Relaxed structures from a DFT study of the reaction O-SiPh(OMe)2* + H2O → O-Si(OH)(OMe)2* + C6H6 (co-reactant's ligand exchange; following O-H* + SiPh(OMe)3 → O-SiPh(OMe)2* + MeOH; the grafted Si is bonded to one O of the surface) on α-cristobalite SiO2(101) with 4.9 single silanols per nm²

They can include metastable forms and reference structures, such as a clean host or a free molecule. Learned potentials proposed many of the starting structures, and made any amorphous part.

A slab (C2H22O67Si33), relaxed in r2SCAN+rVV10 with the first 40 atoms held:
124
Lattice="12.8567 0 0 -2.0524 12.6918 0 0 0 27.5" pbc="T T F"
H 7.08 2.814 6
H 3.353 5.987 6
H -0.375 9.16 6
H 8.755 12.333 6
H 1.73 0.184 6.474
H 10.859 3.357 6.474
H 7.132 6.53 6.474
H 3.405 9.703 6.474
O 5.86 1.102 7.332
O 2.133 4.275 7.332
O 11.262 7.448 7.332
O 7.535 10.621 7.332
Si 6.589 2.542 7.355
Si 2.862 5.715 7.355
Si -0.866 8.888 7.355
Si 8.264 12.061 7.355
Si 2.254 0.294 7.843
O 9.266 0.518 7.774
Si 11.383 3.467 7.843
O 5.539 3.691 7.774
Si 7.656 6.64 7.843
O 1.812 6.864 7.774
Si 3.929 9.813 7.843
O 10.942 10.037 7.774
O 0 2.816 7.898
O 9.129 5.989 7.898
O 5.402 9.162 7.898
O 1.675 12.335 7.898
Si 5.232 0.017 8.345
O 2.383 1.84 8.29
Si 1.505 3.19 8.345
O 11.512 5.013 8.29
Si 10.634 6.363 8.345
O 7.785 8.186 8.29
Si 6.907 9.536 8.345
O 4.058 11.358 8.29
O 7.806 2.577 8.414
O 4.078 5.75 8.414
O 0.351 8.923 8.414
O 9.48 12.096 8.414
Si 10.772 11.237 8.845
Si 9.11 1.721 8.85
O 10.408 2.68 8.862
Si 5.377 4.89 8.853
O 6.679 5.847 8.863
Si 1.65 8.065 8.854
O 2.952 9.022 8.865
O -0.774 12.184 8.868
O 5.249 0.618 9.849
O 1.534 3.842 9.816
O 10.68 7.014 9.818
O 6.916 10.176 9.826
O 5.192 4.298 10.345
O 10.493 10.659 10.326
O 8.961 1.149 10.351
O 1.468 7.499 10.359
O 0.173 2.116 11.242
O 9.226 5.335 11.201
Si 4.631 0.384 11.322
Si 0.901 3.563 11.267
Si 10.012 6.747 11.255
O 5.493 8.526 11.277
Si 6.281 9.942 11.29
O 1.767 11.669 11.318
O -0.153 4.735 11.623
O 8.989 7.942 11.602
O 3.625 1.598 11.678
O 5.286 11.151 11.663
Si 11.049 10.815 11.832
Si 9.46 1.374 11.877
Si 5.698 4.514 11.87
Si 1.949 7.674 11.895
O -0.342 10.142 11.898
O 10.931 0.758 12.132
O 7.174 3.902 12.093
O 3.426 7.078 12.13
O 9.582 2.944 12.242
O 5.816 6.084 12.217
O -1.629 12.365 12.249
Si 8.714 4.298 12.343
O 2.031 9.232 12.331
Si 1.144 10.58 12.332
O 5.789 0.372 12.448
Si 12.49 1.08 12.374
O 2.078 3.624 12.369
O 11.172 6.748 12.385
Si 4.976 7.453 12.381
O 7.471 9.943 12.385
O 8.4 0.63 12.827
Si 3.383 2.759 12.786
O 4.669 3.742 12.85
Si -0.373 5.877 12.751
O 0.909 6.862 12.836
Si 8.766 9.059 12.754
O 10.055 10.038 12.845
Si 5.112 12.28 12.824
O -0.106 1.738 13.843
O 8.915 5.002 13.803
O 1.094 11.216 13.818
O 5.163 8.062 13.873
H 0.824 1.782 14.118
O 2.977 2.137 14.223
H 9.81 4.942 14.166
O -0.726 5.185 14.184
H 6.067 8.252 14.156
O 8.428 8.331 14.17
H 8.7 7.411 14.264
O 5.082 11.665 14.307
H -0.318 4.335 14.375
H 3.512 1.42 14.625
H 4.409 11.033 14.608
H 2.393 8.376 15.065
Si 1.7 11.295 15.307
O 4.283 0.138 15.457
O 2.98 10.324 15.536
C 2.856 8.933 15.882
H 3.857 8.546 16.041
H -0.332 11.091 16.249
H 6.124 0.225 16.404
O 0.589 10.887 16.415
C 5.103 0.574 16.553
H 5.083 1.662 16.561
H 2.255 8.83 16.785
H 4.709 0.2 17.5

A slab (C2H22O67Si33), relaxed in r2SCAN+rVV10 with the first 40 atoms held:
124
Lattice="12.8567 0 0 -2.0524 12.6918 0 0 0 27.5" pbc="T T F"
H 7.08 2.814 6
H 3.353 5.987 6
H -0.375 9.16 6
H 8.755 12.333 6
H 1.73 0.184 6.474
H 10.859 3.357 6.474
H 7.132 6.53 6.474
H 3.405 9.703 6.474
O 5.86 1.102 7.332
O 2.133 4.275 7.332
O 11.262 7.448 7.332
O 7.535 10.621 7.332
Si 6.589 2.542 7.355
Si 2.862 5.715 7.355
Si -0.866 8.888 7.355
Si 8.264 12.061 7.355
Si 2.254 0.294 7.843
O 9.266 0.518 7.774
Si 11.383 3.467 7.843
O 5.539 3.691 7.774
Si 7.656 6.64 7.843
O 1.812 6.864 7.774
Si 3.929 9.813 7.843
O 10.942 10.037 7.774
O 0 2.816 7.898
O 9.129 5.989 7.898
O 5.402 9.162 7.898
O 1.675 12.335 7.898
Si 5.232 0.017 8.345
O 2.383 1.84 8.29
Si 1.505 3.19 8.345
O 11.512 5.013 8.29
Si 10.634 6.363 8.345
O 7.785 8.186 8.29
Si 6.907 9.536 8.345
O 4.058 11.358 8.29
O 7.806 2.577 8.414
O 4.078 5.75 8.414
O 0.351 8.923 8.414
O 9.48 12.096 8.414
Si 10.776 11.241 8.848
Si 9.108 1.72 8.853
O 10.409 2.676 8.864
Si 5.377 4.892 8.857
O 6.681 5.846 8.864
Si 1.649 8.063 8.851
O 2.952 9.019 8.865
O -0.772 12.188 8.867
O 5.232 0.635 9.843
O 1.521 3.845 9.813
O 10.675 7.008 9.82
O 6.943 10.169 9.825
O 1.448 7.475 10.343
O 8.94 1.15 10.354
O 5.19 4.326 10.361
O 10.537 10.693 10.35
O 0.197 2.083 11.237
O 9.248 5.298 11.204
O 5.506 8.476 11.224
Si 4.627 0.374 11.32
Si 0.9 3.548 11.264
Si 10.014 6.724 11.257
Si 6.285 9.897 11.267
O 1.786 11.646 11.286
O -0.174 4.697 11.634
O 8.976 7.908 11.605
O 5.265 11.096 11.613
O 3.609 1.563 11.726
Si 9.436 1.348 11.884
Si 5.688 4.514 11.894
Si 1.941 7.647 11.875
Si 11.054 10.814 11.873
O -0.327 10.181 12.004
O 10.921 0.751 12.105
O 7.169 3.91 12.101
O 3.423 7.052 12.082
O 9.546 2.908 12.285
O 2.089 3.629 12.345
O 5.803 6.077 12.294
O 2.04 9.204 12.29
O 5.813 0.37 12.417
Si 12.466 1.096 12.386
Si 8.711 4.285 12.358
O 11.177 6.738 12.382
Si 4.958 7.45 12.361
O 7.45 9.904 12.388
Si 1.201 10.578 12.351
O -1.662 12.359 12.37
O 8.4 0.551 12.826
Si 3.368 2.75 12.811
Si -0.378 5.854 12.753
O 0.911 6.831 12.822
Si 8.752 9.024 12.758
O 10.036 10.01 12.837
Si 5.097 12.218 12.775
O 4.669 3.714 12.861
O -0.171 1.802 13.836
O 8.918 5.01 13.807
O 5.113 8.168 13.817
O 1.348 11.218 13.815
H 0.741 1.849 14.168
O 2.896 2.194 14.247
H 9.811 4.949 14.174
O -0.736 5.176 14.19
H 6.003 8.173 14.194
O 8.419 8.296 14.172
H 4.787 10.563 14.238
O 4.969 11.509 14.224
H 8.698 7.378 14.27
H -0.366 4.307 14.375
H -1.172 12.126 14.397
H 3.355 1.532 14.81
O -0.762 11.937 15.247
H 1.158 8.609 15.26
Si 0.815 11.587 15.305
O 3.675 0.209 15.837
H -0.435 9.062 15.92
H 3.666 12.496 15.955
C 0.642 9.063 16.11
O 1.119 10.388 16.341
C 4.905 0.171 16.58
H 5.117 1.189 16.903
H 0.845 8.474 17.001
H 2.736 12.221 17.453
